Relaxed crystal structures

CuFeO2 (P63/mmc), relaxed in r2SCAN:
{"group": "P6_3/mmc", "cell": {"a": 3.03, "c": 11.389}, "sites": [["Cu", "2c", "1/3", "2/3", 0.25], ["Fe", "2a", 0, 0, 0], ["O", "4f", "1/3", "2/3", 0.09]]}

CuNb2O6 (P42/mnm), relaxed in r2SCAN:
{"group": "P4_2/mnm", "cell": {"a": 4.77, "c": 8.996}, "sites": [["Cu", "2a", 0, 0, 0], ["Nb", "4e", 0, 0, 0.3322], ["O", "4f", 0.3136, 0.3136, 0], ["O", "8j", 0.2993, 0.2993, 0.3295]]}

Ca2TiO4 (I4/mmm), relaxed in r2SCAN:
{"group": "I4/mmm", "cell": {"a": 3.919, "c": 11.821}, "sites": [["Ca", "4e", 0, 0, 0.3374], ["Ti", "2a", 0, 0, 0], ["O", "4c", 0, 0.5, 0], ["O", "4d", 0, 0.5, 0.25]]}

Eu5Nb4O15 (P-3m1), relaxed in r2SCAN:
{"group": "P-3m1", "cell": {"a": 5.639, "c": 11.418}, "sites": [["Eu", "1a", 0, 0, 0], ["Eu", "2d", "1/3", "2/3", 0.2238], ["Eu", "2d", "1/3", "2/3", 0.5614], ["Nb", "2c", 0, 0, 0.32], ["Nb", "2d", "1/3", "2/3", 0.8954], ["O", "3e", 0.5, 0, 0], ["O", "6i", 0.1641, 0.8359, 0.8037], ["O", "6i", 0.1709, 0.8291, 0.3942]]}

BaCu4O4 (P4/nbm), relaxed in r2SCAN:
{"group": "P4/nbm", "origin": 2, "cell": {"a": 6.396, "c": 6.51}, "sites": [["Ba", "2a", 0.25, 0.25, 0], ["Cu", "4f", 0, 0, 0.5], ["Cu", "4h", 0.75, 0.25, 0.2911], ["O", "8m", 0.0537, 0.9463, 0.2351]]}
